Relaxed surfaces of Y3HfN4 (Cmmm)

Miller indices refer to the conventional cell with roughly a = 6.8 Å, b = 9.6 Å, c = 3.4 Å. A slab's termination, or an adsorbate's site, needn't be the most stable one. Unless it was free, the lattice is the bulk crystal's, which may come from another functional.

A (010) slab (3 Hf, 12 N and 9 Y atoms), relaxed in r2SCAN with the first 8 atoms held:
24
Lattice="3.3753 0 0 0 6.7893 0 0 0 27.3503" pbc="T T F"
N 0 3.395 12.429
Y 1.688 1.697 12.531
Y 1.688 5.092 12.531
N 0 0 12.633
Hf 0 0 14.921
N 1.688 1.58 14.921
Y 0 3.395 14.921
N 1.688 5.209 14.921
N 0 0 7.824
Y 1.688 1.699 7.797
Y 1.688 5.09 7.797
N 0 3.395 7.938
N 1.688 1.817 10.104
N 1.688 4.973 10.104
Y 0 0 10.171
Hf 0 3.395 10.151
N 0 0 17.315
Y 1.688 1.67 17.291
Y 1.688 5.119 17.291
N 0 3.395 17.471
Hf 0 3.395 19.532
Y 0 0 19.694
N 1.688 1.837 19.697
N 1.688 4.952 19.697

A (201) slab (5 Hf, 20 N and 15 Y atoms), relaxed in r2SCAN:
40
Lattice="6.7645 0 0 0.0109 6.7645 0 0 0 25.0392" pbc="T T F"
Y 5.066 1.688 7.739
N 6.677 3.459 7.746
Y 1.697 5.063 7.739
N 3.47 6.671 7.746
Y 1.689 1.687 7.803
N 6.688 6.678 7.809
N 3.442 3.436 7.895
Hf 5.079 5.071 7.957
N 5.031 5.023 10.024
N 1.756 1.753 10.138
N 5.004 1.76 10.084
Hf 3.364 3.359 10.142
N 1.768 5.002 10.084
Y 0.018 0.018 10.171
Y 3.374 0.01 10.152
Y 0.016 3.374 10.152
N 3.34 3.335 12.415
N 3.321 0.081 12.52
Hf 1.704 1.701 12.52
Y 5.086 1.701 12.52
N 0.086 3.321 12.52
Y 1.709 5.083 12.52
Y 5.091 5.083 12.52
N 0.067 0.067 12.625
Hf 0.043 0.043 14.897
Y 3.391 0.027 14.887
N 1.651 1.649 14.901
Y 0.033 3.391 14.887
Y 3.389 3.383 14.868
N 5.167 1.641 14.955
N 5.151 5.143 15.015
N 1.65 5.165 14.955
Hf 5.104 5.095 17.082
N 6.741 6.73 17.144
Y 1.718 1.715 17.237
N 3.494 3.489 17.23
Y 5.105 1.713 17.3
N 6.713 3.495 17.294
Y 1.721 5.103 17.3
N 3.505 6.707 17.294
